Relaxed surfaces of CrAl2O36Bi8Si9 (Pm)

Miller indices refer to the conventional cell with roughly a = 6.9 Å, b = 19.3 Å, c = 6.8 Å, beta = 120.0°. A slab's termination, or an adsorbate's site, needn't be the most stable one. Unless it was free, the lattice is the bulk crystal's, which may come from another functional.

A (010) slab (2 Al, 8 Bi, 1 Cr, 36 O and 9 Si atoms), relaxed in r2SCAN with the first 28 atoms held:
56
Lattice="6.8634 0 0 3.39 5.9656 0 0 0 34.1596" pbc="T T F"
Bi 6.893 3.968 6.186
O 7.744 2.406 7.18
O 7.826 5.468 7.201
O 5.165 3.991 7.267
O 1.56 0.322 8.578
O 5.901 1.132 8.611
Si 7.454 1.633 8.578
O 2.99 4.514 8.609
Si 4.612 4.704 8.609
Si 8.636 5.603 8.6
O 7.813 2.479 9.885
O 7.726 5.482 9.912
O 5.109 3.988 9.973
Bi 3.666 2.294 10.689
Bi 7.07 3.943 11.221
O 2.601 3.628 11.949
O 5.229 1.997 12.005
O 2.437 0.675 12.096
Cr 1.821 0.049 13.458
O 6.95 0.197 13.458
Al 5.303 1.067 13.458
O 5.363 4.421 13.458
Al 2.633 4.485 13.458
O 7.997 5.415 13.458
O 2.437 0.675 14.82
O 5.229 1.997 14.911
O 2.601 3.628 14.968
Bi 7.07 3.943 15.696
Bi 3.667 2.294 16.227
O 5.103 3.986 16.946
O 7.806 2.48 17.034
O 7.717 5.481 17.008
O 5.877 1.124 18.331
O 2.991 4.506 18.346
Si 4.629 4.7 18.333
Si 8.612 5.578 18.342
O 1.545 0.331 18.363
Si 7.425 1.652 18.353
O 5.174 3.935 19.64
O 7.781 2.448 19.711
O 7.742 5.493 19.697
Bi 3.448 1.972 20.446
Bi 6.888 3.963 20.959
O 2.673 0.464 21.749
O 5.16 2.048 21.744
O 2.532 3.43 21.738
Si 1.707 0.369 23.028
Si 5.726 1.255 23.021
O 7.348 1.445 22.978
Si 2.917 4.313 23.024
O 4.46 4.833 22.985
O 8.8 5.621 22.979
O 2.486 0.505 24.444
O 5.217 1.871 24.433
O 2.64 3.561 24.434
Bi 3.453 1.99 25.454

A (010) slab with OH added as an adsorbate (2 Al, 8 Bi, 1 Cr, 1 H, 37 O and 9 Si atoms, net moment 1 μB), relaxed in r2SCAN with the first 28 atoms held:
58
Lattice="3.39 5.9656 0 -6.8634 0 0 0 0 34.1596" pbc="T T F"
Bi 0.03 3.968 6.186
O 0.88 2.406 7.18
O 0.963 5.468 7.201
O -1.699 3.991 7.267
O -5.304 0.322 8.578
O -0.962 1.132 8.611
Si 0.591 1.633 8.578
O -3.873 4.514 8.609
Si -2.251 4.704 8.609
Si 1.773 5.603 8.6
O 0.95 2.479 9.885
O 0.863 5.482 9.912
O -1.754 3.988 9.973
Bi -3.197 2.294 10.689
Bi 0.207 3.943 11.221
O -4.263 3.628 11.949
O -1.635 1.997 12.005
O -4.426 0.675 12.096
Cr -5.043 0.049 13.458
O 0.087 0.197 13.458
Al -1.56 1.067 13.458
O -1.5 4.421 13.458
Al -4.23 4.485 13.458
O 1.133 5.415 13.458
O -4.426 0.675 14.82
O -1.635 1.997 14.911
O -4.263 3.628 14.968
Bi 0.207 3.943 15.696
Bi -3.196 2.295 16.227
O -1.753 3.987 16.945
O 0.951 2.483 17.036
O 0.865 5.484 17
O -0.977 1.125 18.329
O -3.865 4.507 18.343
Si -2.226 4.7 18.332
Si 1.757 5.579 18.335
O -5.309 0.331 18.36
Si 0.572 1.651 18.353
O -1.678 3.936 19.638
O 0.93 2.443 19.713
O 0.883 5.494 19.687
Bi -3.385 1.977 20.451
Bi 0.046 3.961 20.955
O -1.654 2.059 21.731
O -4.306 3.472 21.692
O -4.146 0.496 21.794
Si -1.107 1.271 23.023
O 0.519 1.453 23.013
Si -3.935 4.325 23.004
O -2.385 4.833 22.973
O 1.961 5.64 22.972
Si -5.132 0.367 23.056
O -1.632 1.908 24.418
O -4.251 3.535 24.378
O -4.353 0.408 24.49
Bi -3.387 2.032 25.454
H -1.461 3.353 26.468
O -2.297 3.235 26.952

A (010) slab with OH added as an adsorbate (2 Al, 8 Bi, 1 Cr, 1 H, 37 O and 9 Si atoms, net moment 1 μB), relaxed in r2SCAN with the first 28 atoms held:
58
Lattice="3.39 5.9656 0 -6.8634 0 0 0 0 34.1596" pbc="T T F"
Bi -3.391 1.987 6.183
O -4.315 0.492 7.212
O -1.637 1.908 7.216
O -4.232 3.53 7.215
Si -5.142 0.361 8.6
Si -1.114 1.253 8.603
O 0.506 1.444 8.615
Si -3.933 4.315 8.601
O -2.388 4.825 8.61
O 1.95 5.622 8.616
O -4.24 0.463 9.924
O -1.658 1.989 9.922
O -4.285 3.479 9.925
Bi 0.037 3.963 10.723
Bi -3.399 1.972 11.183
O 0.931 2.452 11.953
O -1.675 3.931 12.026
O 0.885 5.491 11.969
O -5.308 0.33 13.297
O -0.976 1.124 13.328
Si 0.573 1.65 13.308
O -3.864 4.506 13.316
Si -2.226 4.7 13.329
Si 1.759 5.579 13.323
O 0.95 2.479 14.628
O -1.754 3.988 14.716
O 0.863 5.482 14.656
Bi -3.197 2.294 15.432
Bi 0.203 3.944 15.962
O -4.265 3.627 16.691
O -4.401 0.648 16.808
O -1.639 2.01 16.757
Cr -5.025 0.067 18.189
O 0.104 0.205 18.162
Al -1.539 1.079 18.208
O -1.473 4.44 18.239
Al -4.208 4.494 18.193
O 1.152 5.425 18.226
O -4.427 0.75 19.527
O -1.577 2.004 19.663
O -4.224 3.648 19.708
Bi 0.279 3.976 20.416
Bi -3.134 2.327 20.986
O -1.722 4.06 21.592
O 0.869 5.595 21.671
O 1.025 2.699 21.944
O -5.263 0.392 23.024
O -0.922 1.202 22.98
O -3.833 4.595 22.964
Si -2.209 4.768 22.969
Si 1.804 5.673 22.979
Si 0.627 1.702 23.125
O -1.636 3.99 24.257
O 0.979 5.524 24.364
O 0.922 2.314 24.617
Bi 0.024 4.078 25.439
H -4.051 0.445 26.24
O -0.737 5.625 26.811

A (010) slab (2 Al, 8 Bi, 1 Cr, 36 O and 9 Si atoms), relaxed in HSE06+D4 with the first 28 atoms held:
56
Lattice="3.39 5.9656 0 -6.8634 0 0 0 0 34.1596" pbc="T T F"
Bi -3.391 1.987 6.183
O -4.315 0.492 7.212
O -1.637 1.908 7.216
O -4.232 3.53 7.215
Si -5.142 0.361 8.6
Si -1.114 1.253 8.603
O 0.506 1.444 8.615
Si -3.933 4.315 8.601
O -2.388 4.825 8.61
O 1.95 5.622 8.616
O -4.24 0.463 9.924
O -1.658 1.989 9.922
O -4.285 3.479 9.925
Bi 0.037 3.963 10.723
Bi -3.399 1.972 11.183
O 0.931 2.452 11.953
O -1.675 3.931 12.026
O 0.885 5.491 11.969
O -5.308 0.33 13.297
O -0.976 1.124 13.328
Si 0.573 1.65 13.308
O -3.864 4.506 13.316
Si -2.226 4.7 13.329
Si 1.759 5.579 13.323
O 0.95 2.479 14.628
O -1.754 3.988 14.716
O 0.863 5.482 14.656
Bi -3.197 2.294 15.432
Bi 0.203 3.942 15.934
O -1.643 2 16.726
O -4.261 3.626 16.657
O -4.439 0.67 16.797
Cr -5.056 0.063 18.144
O 0.085 0.199 18.127
Al -4.218 4.495 18.148
Al -1.553 1.059 18.161
O -1.501 4.456 18.167
O 1.141 5.412 18.171
O -4.468 0.715 19.476
O -1.611 1.988 19.602
O -4.234 3.638 19.648
Bi 0.253 3.937 20.313
Bi -3.161 2.314 20.908
O -1.708 3.979 21.55
O 0.827 5.517 21.595
O 1.009 2.603 21.75
O -0.948 1.147 22.846
O -3.846 4.546 22.838
O -5.29 0.354 22.902
Si -2.227 4.737 22.879
Si 1.789 5.619 22.87
Si 0.599 1.657 22.961
O -1.691 4.044 24.235
O 1.01 5.452 24.279
O 0.823 2.357 24.407
Bi 0.033 4.001 25.307

A (010) slab with OH added as an adsorbate (2 Al, 8 Bi, 1 Cr, 1 H, 37 O and 9 Si atoms, net moment 1 μB), relaxed in HSE06+D4 with the first 28 atoms held:
58
Lattice="3.39 5.9656 0 -6.8634 0 0 0 0 34.1596" pbc="T T F"
Bi -3.391 1.987 6.183
O -4.315 0.492 7.212
O -1.637 1.908 7.216
O -4.232 3.53 7.215
Si -5.142 0.361 8.6
Si -1.114 1.253 8.603
O 0.506 1.444 8.615
Si -3.933 4.315 8.601
O -2.388 4.825 8.61
O 1.95 5.622 8.616
O -4.24 0.463 9.924
O -1.658 1.989 9.922
O -4.285 3.479 9.925
Bi 0.037 3.963 10.723
Bi -3.399 1.972 11.183
O 0.931 2.452 11.953
O -1.675 3.931 12.026
O 0.885 5.491 11.969
O -5.308 0.33 13.297
O -0.976 1.124 13.328
Si 0.573 1.65 13.308
O -3.864 4.506 13.316
Si -2.226 4.7 13.329
Si 1.759 5.579 13.323
O 0.95 2.479 14.628
O -1.754 3.988 14.716
O 0.863 5.482 14.656
Bi -3.197 2.294 15.432
Bi 0.202 3.942 15.934
O -1.645 2.004 16.73
O -4.262 3.624 16.657
O -4.428 0.654 16.784
Cr -5.046 0.069 18.142
O 0.095 0.198 18.112
Al -4.209 4.496 18.146
Al -1.541 1.062 18.164
O -1.483 4.463 18.188
O 1.151 5.414 18.182
O -4.464 0.75 19.46
O -1.583 1.993 19.604
O -4.219 3.638 19.646
Bi 0.288 3.951 20.32
Bi -3.125 2.335 20.911
O -1.717 4.046 21.483
O 0.871 5.567 21.552
O 1.016 2.693 21.848
O -3.828 4.582 22.836
Si -2.208 4.764 22.847
O -5.264 0.381 22.901
O -0.924 1.18 22.857
Si 1.807 5.653 22.851
Si 0.621 1.681 23.009
O -1.643 3.996 24.144
O 0.988 5.493 24.235
O 0.891 2.292 24.503
Bi 0.029 4.049 25.285
H -4.006 0.372 26.212
O -0.679 5.534 26.753
